Relaxed structures from a DFT study of the etch step HCl(g) → Cl (on 1 Si) + H (on 1 N) (HCl splitting its H-Cl bond, starting over Si and N) on bare β-Si3N4(10-10)

They can include metastable forms, forms that only their symmetry keeps from distorting, and reference structures, such as a clean host or a free molecule. Many lattices were held, and may come from another functional. Learned potentials proposed many of the starting structures, and made any amorphous part.

A slab (1 Cl, 13 H, 48 N and 36 Si atoms), relaxed in r2SCAN+rVV10 with the first 48 atoms held:
98
Lattice="11.5584 0 0 -1.5723 11.451 0 0 0 22.5" pbc="T T F"
H 10.957 0.417 6
H 8.768 2.325 6
H 6.58 4.234 6
H 4.391 6.142 6
H 2.203 8.051 6
H 0.014 9.96 6
H 4.838 0.961 7.159
H 2.649 2.869 7.159
H 0.461 4.778 7.159
H 9.831 6.686 7.159
H 7.642 8.595 7.159
H 5.454 10.504 7.159
Si 10.872 0.317 7.477
Si 8.683 2.225 7.477
Si 6.495 4.134 7.477
Si 4.306 6.042 7.477
Si 2.118 7.951 7.477
Si -0.071 9.859 7.477
N 5.232 0.477 7.955
N 9.247 0.663 7.975
N 3.044 2.386 7.955
N 7.058 2.571 7.975
N 0.855 4.294 7.955
N 4.87 4.48 7.975
N 10.225 6.203 7.955
N 2.681 6.388 7.975
N 8.037 8.111 7.955
N 0.493 8.297 7.975
N 5.848 10.02 7.955
N 9.863 10.205 7.975
N 0.355 1.511 8.179
N 9.725 3.42 8.179
N 7.536 5.328 8.179
N 5.348 7.237 8.179
N 3.159 9.145 8.179
N 0.971 11.054 8.179
Si 1.998 1.187 8.629
Si -0.191 3.095 8.629
Si 9.18 5.003 8.629
Si 6.991 6.912 8.629
Si 4.803 8.82 8.629
Si 2.614 10.729 8.629
Si 6.138 1.516 8.997
Si 3.95 3.425 8.997
Si 1.761 5.333 8.997
Si -0.427 7.242 8.997
Si 8.943 9.15 8.997
Si 6.754 11.059 8.997
N 7.29 0.623 9.904
N 5.083 2.537 9.906
N 2.895 4.422 9.905
N 0.66 6.296 9.922
N 10.072 8.231 9.911
N 7.872 10.152 9.911
N 2.79 10.912 10.334
N -0.03 3.257 10.362
N 9.172 4.974 10.448
N 7.137 7.056 10.36
N 1.986 1.163 10.45
N 4.769 8.762 10.466
Si 10.6 4.339 11.327
Si 3.431 0.499 11.393
Si 1.211 2.505 11.394
Si 8.366 6.346 11.383
Si 6.243 8.187 11.395
Si 3.934 10.143 11.406
Si 0.88 6.563 11.627
Si 7.358 0.717 11.653
Si 5.176 2.615 11.656
Si 2.99 4.57 11.652
Si 10.221 8.375 11.666
Si 8.01 10.253 11.663
Si 3.676 7.573 11.84
N 6.941 2.434 11.917
Si 8.03 3.684 11.899
N 2.589 6.285 11.871
N 9.753 10.072 11.91
Si -0.675 11.303 11.894
N 9.081 0.472 12.033
N 4.697 4.286 12.032
N 0.356 8.137 12.045
N 0.208 1.346 12.34
Si 10.15 1.668 12.307
N 7.38 5.173 12.347
N -0.145 5.404 12.341
Si 5.753 5.5 12.296
N 5.218 7.053 12.342
N 2.97 8.997 12.33
N 0.857 10.836 12.326
N 4.202 1.542 12.364
N 9.613 3.25 12.353
N 1.976 3.532 12.374
N 9.304 7.213 12.371
N 7.087 9.137 12.384
N 4.852 11.065 12.366
Si 1.358 9.278 12.832
H -0.762 5.822 13.039
Cl 1.186 9.095 14.851

A slab (1 Cl, 13 H, 48 N and 36 Si atoms), relaxed in r2SCAN+rVV10 with the first 48 atoms held:
98
Lattice="11.5584 0 0 -1.5723 11.451 0 0 0 22.5" pbc="T T F"
H 10.957 0.417 6
H 8.768 2.325 6
H 6.58 4.234 6
H 4.391 6.142 6
H 2.203 8.051 6
H 0.014 9.96 6
H 4.838 0.961 7.159
H 2.649 2.869 7.159
H 0.461 4.778 7.159
H 9.831 6.686 7.159
H 7.642 8.595 7.159
H 5.454 10.504 7.159
Si 10.872 0.317 7.477
Si 8.683 2.225 7.477
Si 6.495 4.134 7.477
Si 4.306 6.042 7.477
Si 2.118 7.951 7.477
Si -0.071 9.859 7.477
N 5.232 0.477 7.955
N 9.247 0.663 7.975
N 3.044 2.386 7.955
N 7.058 2.571 7.975
N 0.855 4.294 7.955
N 4.87 4.48 7.975
N 10.225 6.203 7.955
N 2.681 6.388 7.975
N 8.037 8.111 7.955
N 0.493 8.297 7.975
N 5.848 10.02 7.955
N 9.863 10.205 7.975
N 0.355 1.511 8.179
N 9.725 3.42 8.179
N 7.536 5.328 8.179
N 5.348 7.237 8.179
N 3.159 9.145 8.179
N 0.971 11.054 8.179
Si 1.998 1.187 8.629
Si -0.191 3.095 8.629
Si 9.18 5.003 8.629
Si 6.991 6.912 8.629
Si 4.803 8.82 8.629
Si 2.614 10.729 8.629
Si 6.138 1.516 8.997
Si 3.95 3.425 8.997
Si 1.761 5.333 8.997
Si -0.427 7.242 8.997
Si 8.943 9.15 8.997
Si 6.754 11.059 8.997
N 7.28 0.611 9.901
N 5.07 2.523 9.903
N 2.897 4.422 9.902
N 0.683 6.325 9.898
N 10.071 8.232 9.896
N 7.871 10.151 9.904
N 2.786 10.9 10.35
N -0.033 3.248 10.363
N 7.147 7.066 10.364
N 1.971 1.127 10.477
N 9.16 4.96 10.475
N 4.769 8.767 10.477
Si 3.473 0.541 11.405
Si 1.205 2.538 11.404
Si 10.66 4.387 11.404
Si 8.389 6.366 11.406
Si 6.272 8.201 11.403
Si 3.984 10.174 11.405
Si 7.386 0.757 11.646
Si 5.217 2.646 11.648
Si 3.011 4.582 11.646
Si 0.846 6.479 11.633
Si 10.206 8.399 11.631
Si 8.028 10.282 11.649
Si 8.089 3.737 11.825
Si 3.706 7.568 11.818
Si -0.65 11.366 11.817
N 6.98 2.479 11.865
N 2.603 6.301 11.858
N 9.79 10.113 11.857
N 9.105 0.496 12.006
N 4.729 4.313 12.006
N 0.357 8.136 11.971
Si 10.169 1.699 12.29
Si 5.788 5.52 12.29
N 0.225 1.368 12.359
N 4.268 1.554 12.377
N 9.626 3.258 12.359
N 2.073 3.482 12.379
N 7.407 5.194 12.362
N -0.095 5.387 12.385
N 5.241 7.074 12.356
N 9.272 7.301 12.381
N 3.016 9.011 12.367
N 7.085 9.188 12.382
N 0.874 10.878 12.364
N 4.876 11.106 12.373
Si 1.383 9.301 12.521
H 0.109 7.856 14.57
Cl 0.938 8.797 14.909

A slab (1 Cl, 13 H, 48 N and 36 Si atoms), relaxed in r2SCAN+rVV10 with the first 48 atoms held:
98
Lattice="11.5584 0 0 -1.5723 11.451 0 0 0 22.5" pbc="T T F"
H 10.957 0.417 6
H 8.768 2.325 6
H 6.58 4.234 6
H 4.391 6.142 6
H 2.203 8.051 6
H 0.014 9.96 6
H 4.838 0.961 7.159
H 2.649 2.869 7.159
H 0.461 4.778 7.159
H 9.831 6.686 7.159
H 7.642 8.595 7.159
H 5.454 10.504 7.159
Si 10.872 0.317 7.477
Si 8.683 2.225 7.477
Si 6.495 4.134 7.477
Si 4.306 6.042 7.477
Si 2.118 7.951 7.477
Si -0.071 9.859 7.477
N 5.232 0.477 7.955
N 9.247 0.663 7.975
N 3.044 2.386 7.955
N 7.058 2.571 7.975
N 0.855 4.294 7.955
N 4.87 4.48 7.975
N 10.225 6.203 7.955
N 2.681 6.388 7.975
N 8.037 8.111 7.955
N 0.493 8.297 7.975
N 5.848 10.02 7.955
N 9.863 10.205 7.975
N 0.355 1.511 8.179
N 9.725 3.42 8.179
N 7.536 5.328 8.179
N 5.348 7.237 8.179
N 3.159 9.145 8.179
N 0.971 11.054 8.179
Si 1.998 1.187 8.629
Si -0.191 3.095 8.629
Si 9.18 5.003 8.629
Si 6.991 6.912 8.629
Si 4.803 8.82 8.629
Si 2.614 10.729 8.629
Si 6.138 1.516 8.997
Si 3.95 3.425 8.997
Si 1.761 5.333 8.997
Si -0.427 7.242 8.997
Si 8.943 9.15 8.997
Si 6.754 11.059 8.997
N 7.292 0.625 9.904
N 5.081 2.535 9.907
N 2.898 4.423 9.909
N 0.682 6.328 9.913
N 10.044 8.205 9.921
N 7.872 10.151 9.907
N 2.799 10.905 10.334
N -0.041 3.24 10.36
N 9.173 4.972 10.449
N 7.155 7.07 10.361
N 1.967 1.128 10.466
N 4.8 8.783 10.451
Si 8.347 6.301 11.328
Si 3.45 0.487 11.404
Si 1.196 2.509 11.395
Si 10.643 4.362 11.382
Si 6.237 8.2 11.392
Si 3.949 10.127 11.395
Si 10.283 8.445 11.625
Si 7.362 0.712 11.654
Si 5.182 2.612 11.656
Si 2.985 4.559 11.66
Si 0.821 6.492 11.669
Si 8.02 10.26 11.654
Si -0.642 11.339 11.839
N 6.942 2.434 11.917
Si 8.045 3.672 11.897
N 2.568 6.26 11.908
Si 3.647 7.536 11.89
N 9.776 10.099 11.871
N 9.083 0.461 12.033
N 4.708 4.284 12.033
N 0.357 8.135 12.046
N 0.208 1.344 12.343
Si 10.154 1.662 12.297
N 9.609 3.229 12.344
Si 5.759 5.496 12.308
N 5.221 7.053 12.338
N 9.291 7.257 12.337
N 2.977 8.989 12.328
N 0.866 10.831 12.325
N 4.234 1.521 12.369
N 2.019 3.479 12.381
N 7.399 5.18 12.355
N -0.19 5.412 12.375
N 7.148 9.1 12.374
N 4.878 11.035 12.36
Si 1.363 9.274 12.831
H 9.8 6.702 13.028
Cl 1.206 9.082 14.851

A slab (1 Cl, 13 H, 48 N and 36 Si atoms), relaxed in r2SCAN+rVV10 with the first 48 atoms held:
98
Lattice="11.5584 0 0 -1.5723 11.451 0 0 0 22.5" pbc="T T F"
H 10.957 0.417 6
H 8.768 2.325 6
H 6.58 4.234 6
H 4.391 6.142 6
H 2.203 8.051 6
H 0.014 9.96 6
H 4.838 0.961 7.159
H 2.649 2.869 7.159
H 0.461 4.778 7.159
H 9.831 6.686 7.159
H 7.642 8.595 7.159
H 5.454 10.504 7.159
Si 10.872 0.317 7.477
Si 8.683 2.225 7.477
Si 6.495 4.134 7.477
Si 4.306 6.042 7.477
Si 2.118 7.951 7.477
Si -0.071 9.859 7.477
N 5.232 0.477 7.955
N 9.247 0.663 7.975
N 3.044 2.386 7.955
N 7.058 2.571 7.975
N 0.855 4.294 7.955
N 4.87 4.48 7.975
N 10.225 6.203 7.955
N 2.681 6.388 7.975
N 8.037 8.111 7.955
N 0.493 8.297 7.975
N 5.848 10.02 7.955
N 9.863 10.205 7.975
N 0.355 1.511 8.179
N 9.725 3.42 8.179
N 7.536 5.328 8.179
N 5.348 7.237 8.179
N 3.159 9.145 8.179
N 0.971 11.054 8.179
Si 1.998 1.187 8.629
Si -0.191 3.095 8.629
Si 9.18 5.003 8.629
Si 6.991 6.912 8.629
Si 4.803 8.82 8.629
Si 2.614 10.729 8.629
Si 6.138 1.516 8.997
Si 3.95 3.425 8.997
Si 1.761 5.333 8.997
Si -0.427 7.242 8.997
Si 8.943 9.15 8.997
Si 6.754 11.059 8.997
N 7.278 0.607 9.904
N 5.067 2.52 9.907
N 2.896 4.421 9.903
N 0.687 6.334 9.906
N 10.078 8.237 9.904
N 7.87 10.15 9.905
N 2.791 10.905 10.344
N -0.038 3.242 10.36
N 7.142 7.06 10.36
N 1.971 1.133 10.468
N 9.153 4.951 10.47
N 4.775 8.768 10.468
Si 3.468 0.542 11.391
Si 1.2 2.534 11.399
Si 10.649 4.376 11.398
Si 8.379 6.354 11.399
Si 6.268 8.194 11.398
Si 3.986 10.169 11.391
Si 3.003 4.573 11.649
Si 7.379 0.748 11.65
Si 5.209 2.637 11.653
Si 0.835 6.469 11.654
Si 10.198 8.386 11.651
Si 8.023 10.274 11.652
Si 8.079 3.725 11.824
Si 3.698 7.555 11.808
Si -0.661 11.358 11.808
N 6.97 2.467 11.873
N 2.596 6.291 11.867
N 9.782 10.105 11.866
N 9.097 0.485 12.014
N 4.719 4.302 12.013
N 0.344 8.121 12.038
N 0.219 1.36 12.35
Si 10.161 1.689 12.287
Si 5.779 5.51 12.287
N 5.234 7.066 12.347
N 3.012 9.004 12.336
N 0.869 10.873 12.333
N 4.265 1.539 12.383
N 9.616 3.246 12.352
N 2.07 3.468 12.38
N 7.396 5.182 12.354
N -0.105 5.365 12.381
N 9.247 7.291 12.378
N 7.072 9.184 12.383
N 4.866 11.096 12.378
Si 1.383 9.3 12.512
Cl 1.312 9.217 14.97
H 2.164 10.187 15.046

A slab (1 Cl, 13 H, 48 N and 36 Si atoms), relaxed in r2SCAN+rVV10 with the first 48 atoms held:
98
Lattice="11.5584 0 0 -1.5723 11.451 0 0 0 22.5" pbc="T T F"
H 10.957 0.417 6
H 8.768 2.325 6
H 6.58 4.234 6
H 4.391 6.142 6
H 2.203 8.051 6
H 0.014 9.96 6
H 4.838 0.961 7.159
H 2.649 2.869 7.159
H 0.461 4.778 7.159
H 9.831 6.686 7.159
H 7.642 8.595 7.159
H 5.454 10.504 7.159
Si 10.872 0.317 7.477
Si 8.683 2.225 7.477
Si 6.495 4.134 7.477
Si 4.306 6.042 7.477
Si 2.118 7.951 7.477
Si -0.071 9.859 7.477
N 5.232 0.477 7.955
N 9.247 0.663 7.975
N 3.044 2.386 7.955
N 7.058 2.571 7.975
N 0.855 4.294 7.955
N 4.87 4.48 7.975
N 10.225 6.203 7.955
N 2.681 6.388 7.975
N 8.037 8.111 7.955
N 0.493 8.297 7.975
N 5.848 10.02 7.955
N 9.863 10.205 7.975
N 0.355 1.511 8.179
N 9.725 3.42 8.179
N 7.536 5.328 8.179
N 5.348 7.237 8.179
N 3.159 9.145 8.179
N 0.971 11.054 8.179
Si 1.998 1.187 8.629
Si -0.191 3.095 8.629
Si 9.18 5.003 8.629
Si 6.991 6.912 8.629
Si 4.803 8.82 8.629
Si 2.614 10.729 8.629
Si 6.138 1.516 8.997
Si 3.95 3.425 8.997
Si 1.761 5.333 8.997
Si -0.427 7.242 8.997
Si 8.943 9.15 8.997
Si 6.754 11.059 8.997
N 7.263 0.6 9.92
N 5.076 2.53 9.904
N 2.896 4.428 9.922
N 0.686 6.325 9.921
N 10.069 8.229 9.907
N 7.878 10.158 9.92
N 2.803 10.895 10.345
N 1.995 1.133 10.449
N -0.046 3.218 10.357
N 7.108 7.043 10.366
N 4.887 8.892 10.384
N 9.123 4.921 10.474
Si 6.204 8.193 11.347
Si 3.93 10.04 11.309
Si 3.433 0.487 11.405
Si 1.184 2.469 11.377
Si 10.633 4.338 11.393
Si 8.354 6.345 11.401
Si 7.396 0.777 11.626
Si 5.189 2.612 11.65
Si 2.959 4.502 11.68
Si 0.768 6.464 11.689
Si 10.213 8.357 11.667
Si 7.998 10.224 11.67
Si 8.071 3.718 11.8
N 6.957 2.453 11.882
N 9.739 10.054 11.922
Si -0.686 11.279 11.888
N 4.687 4.266 12.04
N 2.504 6.183 12.022
N 0.346 8.118 12.038
N 9.057 0.443 12.071
Si 3.564 7.42 12.167
N 0.187 1.308 12.327
Si 10.138 1.65 12.306
N 9.594 3.204 12.334
N 7.369 5.162 12.343
Si 5.754 5.478 12.262
N 5.187 7.038 12.333
N 0.856 10.822 12.328
N 4.864 11.034 12.331
N 4.319 1.452 12.359
N 2.053 3.369 12.389
N -0.164 5.335 12.388
N 9.208 7.292 12.371
N 2.997 8.964 12.352
N 6.971 9.181 12.386
Si 1.331 9.252 12.818
H 5.364 10.491 13.036
Cl 1.254 9.067 14.844
